Relaxed surfaces of LiAgF4 (Pbcm)

Miller indices refer to the conventional cell with roughly a = 5.9 Å, b = 4.9 Å, c = 10.1 Å. A slab's termination, or an adsorbate's site, needn't be the most stable one. Unless it was free, the lattice is the bulk crystal's, which may come from another functional.

A (100) slab (8 Ag, 32 F and 8 Li atoms), relaxed in r2SCAN:
48
Lattice="4.8957 0 0 0 9.9835 0 0 0 24.6157" pbc="T T F"
F 2.236 1.165 7.209
F 2.236 3.827 7.209
F 0.212 6.157 7.209
F 0.212 8.819 7.209
Ag 3.368 2.496 7.973
Ag 3.976 7.488 7.973
Li 1.224 0 8.388
Li 1.224 4.992 8.388
F 4.52 1.156 8.78
F 4.52 3.836 8.78
F 2.823 6.147 8.78
F 2.823 8.828 8.78
F 2.079 1.154 10.005
F 2.079 3.838 10.005
F 0.369 6.146 10.005
F 0.369 8.829 10.005
Li 3.672 0 10.411
Li 3.672 4.992 10.411
Ag 0.946 2.496 10.835
Ag 1.502 7.488 10.835
F 4.664 1.189 11.595
F 4.664 3.802 11.595
F 2.68 6.181 11.595
F 2.68 8.794 11.595
F 2.216 1.189 13.021
F 2.216 3.802 13.021
F 0.232 6.181 13.021
F 0.232 8.794 13.021
Ag 3.394 2.496 13.781
Ag 3.95 7.488 13.781
Li 1.224 0 14.205
Li 1.224 4.992 14.205
F 4.527 1.154 14.611
F 4.527 3.838 14.611
F 2.817 6.146 14.611
F 2.817 8.829 14.611
F 2.073 1.156 15.835
F 2.073 3.836 15.835
F 0.375 6.147 15.835
F 0.375 8.828 15.835
Li 3.672 0 16.228
Li 3.672 4.992 16.228
Ag 0.92 2.496 16.643
Ag 1.528 7.488 16.643
F 4.684 1.165 17.407
F 4.684 3.827 17.407
F 2.66 6.157 17.407
F 2.66 8.819 17.407

A (100) slab (8 Ag, 32 F and 8 Li atoms), relaxed in r2SCAN with the first 24 atoms held:
48
Lattice="4.8957 0 0 0 9.9835 0 0 0 24.8266" pbc="T T F"
F 2.233 1.189 10.213
F 2.233 3.803 10.213
F 0.215 6.18 10.213
F 0.215 8.795 10.213
Ag 3.409 2.496 10.977
Ag 3.935 7.488 10.977
Li 1.224 0 11.387
Li 1.224 4.992 11.387
F 4.538 1.154 11.811
F 4.538 3.838 11.811
F 2.805 6.145 11.811
F 2.805 8.83 11.811
F 2.09 1.154 13.016
F 2.09 3.838 13.016
F 0.358 6.145 13.016
F 0.358 8.83 13.016
Li 3.672 0 13.44
Li 3.672 4.992 13.44
Ag 0.961 2.496 13.85
Ag 1.487 7.488 13.85
F 4.681 1.189 14.613
F 4.681 3.803 14.613
F 2.663 6.18 14.613
F 2.663 8.795 14.613
F 2.337 1.17 7.225
F 2.337 3.822 7.225
F 0.111 6.161 7.225
F 0.111 8.814 7.225
Li 3.672 0 7.968
Ag 1.184 2.496 7.99
Li 3.672 4.992 7.968
Ag 1.264 7.488 7.99
F 4.861 1.209 8.746
F 4.861 3.783 8.746
F 2.483 6.201 8.746
F 2.483 8.774 8.746
F 2.413 1.209 16.081
F 2.413 3.783 16.081
F 0.035 6.201 16.081
F 0.035 8.774 16.081
Ag 3.632 2.496 16.837
Ag 3.712 7.488 16.837
Li 1.224 0 16.858
Li 1.224 4.992 16.858
F 4.785 1.17 17.602
F 4.785 3.822 17.602
F 2.559 6.161 17.602
F 2.559 8.814 17.602
